Relaxed structures: Fm-3m CaF2(110) on Pnma GdAlO3(001)

2 cells of CaF2(110) on 1 of GdAlO3(001), with [001] along [100]; the film is strained by −2.7% and −3.5% in the plane and +3.0% along its normal. The learned potential PET-MAD placed the film on the substrate, for up to three pairs of terminations. DFT then relaxed up to 6 Å on each side of the interface, with the rest of the substrate held and the rest of the film rigid, and the same atoms of each slab alone.

The interface (14 Al, 20 Ca, 40 F, 14 Gd and 42 O atoms), relaxed in r2SCAN+rVV10:
130
Lattice="5.2782 0 0 0 7.4027 0 0 0 50.4" pbc="T T F"
O 3.378 0.113 6.516
O 1.691 3.63 6.587
O 0.135 5.649 7.105
Gd 2.456 5.678 7.424
Gd 2.731 1.985 7.484
Al 4.938 7.352 7.546
Al 0.186 3.82 7.577
O 5.171 1.842 7.71
O 3.771 4.01 8.464
O 3.861 6.978 8.9
O 1.198 7.168 8.892
O 1.074 3.962 9.157
O 2.558 1.867 9.712
Al 2.645 3.71 10.147
Gd 5.085 5.562 10.106
Gd 0.225 1.841 10.155
Al 2.641 7.399 10.155
O 2.719 5.529 10.598
O 4.194 3.397 11.194
O 4.126 0.362 11.307
O 1.488 0.312 11.599
O 1.554 3.372 11.675
O 0.082 5.552 12.343
Al 0 0 12.74
Gd 2.854 1.851 12.691
Al 0 3.701 12.74
Gd 2.424 5.552 12.79
O 5.196 1.851 13.137
O 3.769 4.001 13.858
O 3.769 7.103 13.858
O 1.13 4.001 14.229
O 1.13 7.103 14.229
O 2.557 1.851 14.951
Al 2.639 0 15.347
Al 2.639 3.701 15.347
Gd 5.063 5.552 15.298
Gd 0.215 1.851 15.397
O 2.721 5.552 15.744
O 4.148 0.3 16.465
O 4.148 3.401 16.465
O 1.509 0.3 16.837
O 1.509 3.401 16.837
O 0.082 5.552 17.558
Gd 2.854 1.851 17.905
Al 0 0 17.955
Al 0 3.701 17.955
Gd 2.424 5.552 18.004
O 5.196 1.851 18.352
O 3.751 4.032 19.049
O 3.757 7.08 19.069
O 1.151 3.99 19.494
O 1.16 7.103 19.462
O 2.575 1.855 20.15
Gd 5.016 5.561 20.415
Gd 0.277 1.821 20.572
Al 2.667 3.664 20.636
Al 2.676 0.037 20.656
O 2.703 5.527 21.145
O 4.262 3.431 21.509
O 4.306 0.234 21.556
O 1.56 0.409 22.149
O 1.468 3.171 22.314
O 0.155 5.527 22.716
Al 5.192 3.825 22.953
Al 0.017 7.251 23.047
Gd 2.49 5.664 23.478
Gd 2.388 1.756 23.974
O 3.838 0.074 24.072
O 3.913 3.558 24.116
O 1.14 7.231 24.53
F 1.223 4.13 24.733
Ca 4.845 0.088 26.107
F 3.421 1.857 26.181
F 0.881 1.95 26.17
Ca 4.759 3.69 26.167
F 3.556 5.598 26.253
F 0.909 3.915 28.039
F 0.922 7.311 28.032
Ca 2.189 1.893 28.073
F 3.612 0.106 28.209
F 3.592 3.687 28.203
Ca 2.384 5.611 28.215
F 0.984 1.904 30.037
Ca 4.927 0.06 30.102
F 3.571 1.906 30.146
Ca 4.93 3.748 30.104
F 1.02 5.609 30.128
F 3.615 5.601 30.13
F 0.944 0.054 32.075
F 3.639 0.054 32.075
Ca 2.292 1.905 32.076
F 0.944 3.755 32.075
F 3.639 3.756 32.075
Ca 2.292 5.607 32.076
Ca 4.931 0.054 34.051
F 1 1.905 34.051
F 3.583 1.904 34.051
Ca 4.931 3.756 34.051
F 1 5.606 34.051
F 3.583 5.606 34.051
F 0.944 0.054 36.026
F 3.639 0.054 36.026
Ca 2.292 1.905 36.026
F 0.944 3.755 36.026
F 3.639 3.756 36.026
Ca 2.292 5.607 36.026
Ca 4.931 0.054 38.002
F 1 1.905 38.001
F 3.583 1.904 38.002
Ca 4.931 3.756 38.002
F 1 5.606 38.001
F 3.583 5.606 38.002
F 0.942 0.053 39.986
F 3.643 0.053 39.985
Ca 2.292 1.904 39.957
F 0.942 3.754 39.986
F 3.643 3.754 39.985
Ca 2.292 5.605 39.957
F 0.994 1.902 41.931
F 3.587 1.903 41.929
F 0.994 5.604 41.931
F 3.587 5.604 41.929
Ca 4.93 0.052 42.026
Ca 4.93 3.753 42.026
Ca 2.292 1.902 43.769
Ca 2.292 5.603 43.769
F 0.998 0.051 43.957
F 3.586 0.051 43.953
F 0.998 3.752 43.957
F 3.586 3.753 43.953

The strained slab of Fm-3m CaF2(110) alone (20 Ca and 40 F atoms), relaxed in r2SCAN+rVV10:
60
Lattice="5.2782 0 0 0 7.4027 0 0 0 32" pbc="T T F"
F 0.925 1.908 7.107
F 3.611 1.908 7.107
F 0.925 5.609 7.106
F 3.611 5.609 7.106
Ca 4.907 0.057 7.274
Ca 4.907 3.759 7.274
Ca 2.268 1.909 9.026
Ca 2.268 5.61 9.026
F 0.926 0.058 9.118
F 3.609 0.058 9.118
F 0.926 3.759 9.118
F 3.609 3.759 9.118
Ca 4.907 0.059 11.089
F 0.977 1.909 11.059
F 3.559 1.909 11.059
Ca 4.907 3.76 11.089
F 0.977 5.61 11.059
F 3.559 5.611 11.059
F 0.92 0.059 13.037
F 3.615 0.059 13.037
Ca 2.268 1.91 13.037
F 0.92 3.76 13.037
F 3.615 3.761 13.037
Ca 2.268 5.612 13.037
Ca 4.907 0.059 15.013
F 0.976 1.91 15.012
F 3.559 1.909 15.012
Ca 4.907 3.761 15.013
F 0.976 5.611 15.012
F 3.559 5.611 15.012
F 0.92 0.059 16.988
F 3.615 0.059 16.988
Ca 2.268 1.91 16.988
F 0.92 3.76 16.988
F 3.615 3.761 16.988
Ca 2.268 5.612 16.988
Ca 4.907 0.059 18.963
F 0.976 1.91 18.963
F 3.559 1.909 18.963
Ca 4.907 3.761 18.963
F 0.976 5.611 18.963
F 3.559 5.611 18.963
F 0.918 0.058 20.947
F 3.62 0.058 20.947
Ca 2.269 1.909 20.918
F 0.918 3.759 20.947
F 3.62 3.759 20.947
Ca 2.269 5.61 20.918
F 0.971 1.907 22.893
F 3.563 1.908 22.891
F 0.971 5.609 22.893
F 3.563 5.609 22.891
Ca 4.906 0.057 22.988
Ca 4.906 3.758 22.988
Ca 2.268 1.907 24.731
Ca 2.268 5.608 24.731
F 0.975 0.056 24.919
F 3.563 0.056 24.914
F 0.975 3.757 24.919
F 3.563 3.758 24.914

The interface (14 Al, 20 Ca, 40 F, 14 Gd and 42 O atoms), relaxed in r2SCAN+rVV10:
130
Lattice="5.2782 0 0 0 7.4027 0 0 0 51.2" pbc="T T F"
O 1.695 0.127 6.871
O 1.694 3.576 6.87
O 5.275 5.552 7.414
Gd 2.723 1.854 7.705
Gd 2.411 5.554 7.671
Al 0.14 3.751 7.84
Al 0.14 7.353 7.841
O 5.061 1.851 7.917
O 3.755 3.978 8.8
O 3.757 7.125 8.803
O 1.065 3.982 9.388
O 1.066 7.119 9.387
O 2.49 1.85 9.919
Al 2.64 0.002 10.347
Al 2.64 3.698 10.348
Gd 4.994 5.552 10.28
Gd 0.226 1.851 10.416
O 2.766 5.551 10.772
O 4.163 0.331 11.437
O 4.163 3.369 11.437
O 1.548 0.32 11.88
O 1.548 3.381 11.881
O 0.082 5.552 12.545
Al 0 0 12.942
Gd 2.854 1.851 12.892
Al 0 3.701 12.942
Gd 2.424 5.552 12.992
O 5.196 1.851 13.339
O 3.769 4.001 14.06
O 3.769 7.103 14.06
O 1.13 4.001 14.431
O 1.13 7.103 14.431
O 2.557 1.851 15.152
Al 2.639 0 15.549
Al 2.639 3.701 15.549
Gd 5.063 5.552 15.499
Gd 0.215 1.851 15.599
O 2.721 5.552 15.946
O 4.148 0.3 16.667
O 4.148 3.401 16.667
O 1.509 0.3 17.038
O 1.509 3.401 17.038
O 0.082 5.552 17.759
Gd 2.854 1.851 18.107
Al 0 0 18.156
Al 0 3.701 18.156
Gd 2.424 5.552 18.206
O 5.196 1.851 18.553
O 3.753 4.007 19.243
O 3.753 7.097 19.243
O 1.132 3.988 19.667
O 1.132 7.115 19.667
O 2.549 1.851 20.403
Gd 5.058 5.552 20.702
Gd 0.259 1.851 20.82
Al 2.648 3.71 20.776
Al 2.648 7.395 20.775
O 2.728 5.552 21.175
O 4.218 0.216 21.734
O 4.218 3.485 21.734
O 1.555 0.248 22.37
O 1.555 3.453 22.37
Al 5.167 0.042 23.237
Al 5.167 3.659 23.237
O 0.198 5.552 23.165
Gd 2.525 5.552 23.481
Gd 2.802 1.851 23.591
O 5.251 1.851 23.616
O 3.711 3.845 24.307
O 3.711 7.259 24.307
F 2.312 1.85 25.823
F 2.185 5.552 25.994
Ca 3.606 3.722 26.521
Ca 3.606 7.382 26.521
F 4.851 5.552 26.649
F 4.847 1.85 26.687
F 2.209 0.029 28.346
F 2.209 3.672 28.346
Ca 0.876 5.551 28.421
Ca 0.818 1.85 28.502
F 4.818 3.721 28.579
F 4.818 7.382 28.579
F 2.145 1.85 30.421
Ca 3.493 3.707 30.442
F 2.149 5.551 30.391
Ca 3.493 7.395 30.442
F 4.829 1.85 30.47
F 4.843 5.551 30.475
F 2.191 0 32.407
Ca 0.844 1.85 32.408
F 2.191 3.701 32.407
F 4.774 3.7 32.408
Ca 0.844 5.552 32.408
F 4.774 7.402 32.408
Ca 3.483 0 34.383
F 2.135 1.85 34.383
F 4.83 1.85 34.383
Ca 3.483 3.701 34.383
F 2.135 5.551 34.383
F 4.83 5.552 34.383
F 2.191 0 36.358
Ca 0.844 1.85 36.359
F 2.191 3.701 36.358
F 4.774 3.7 36.359
Ca 0.844 5.552 36.359
F 4.774 7.402 36.359
Ca 3.483 0 38.334
F 2.135 1.85 38.334
F 4.83 1.85 38.334
Ca 3.483 3.701 38.334
F 2.135 5.551 38.334
F 4.83 5.552 38.334
Ca 0.845 1.849 40.289
F 2.196 3.699 40.318
F 4.772 3.699 40.318
Ca 0.845 5.551 40.289
F 2.196 7.401 40.318
F 4.772 7.401 40.318
F 2.139 1.848 42.262
F 4.824 1.848 42.264
F 2.139 5.549 42.262
F 4.824 5.549 42.264
Ca 3.482 3.699 42.358
Ca 3.482 7.4 42.358
Ca 0.844 1.847 44.102
Ca 0.844 5.548 44.102
F 2.138 3.698 44.285
F 4.829 3.697 44.29
F 2.138 7.399 44.285
F 4.829 7.398 44.29
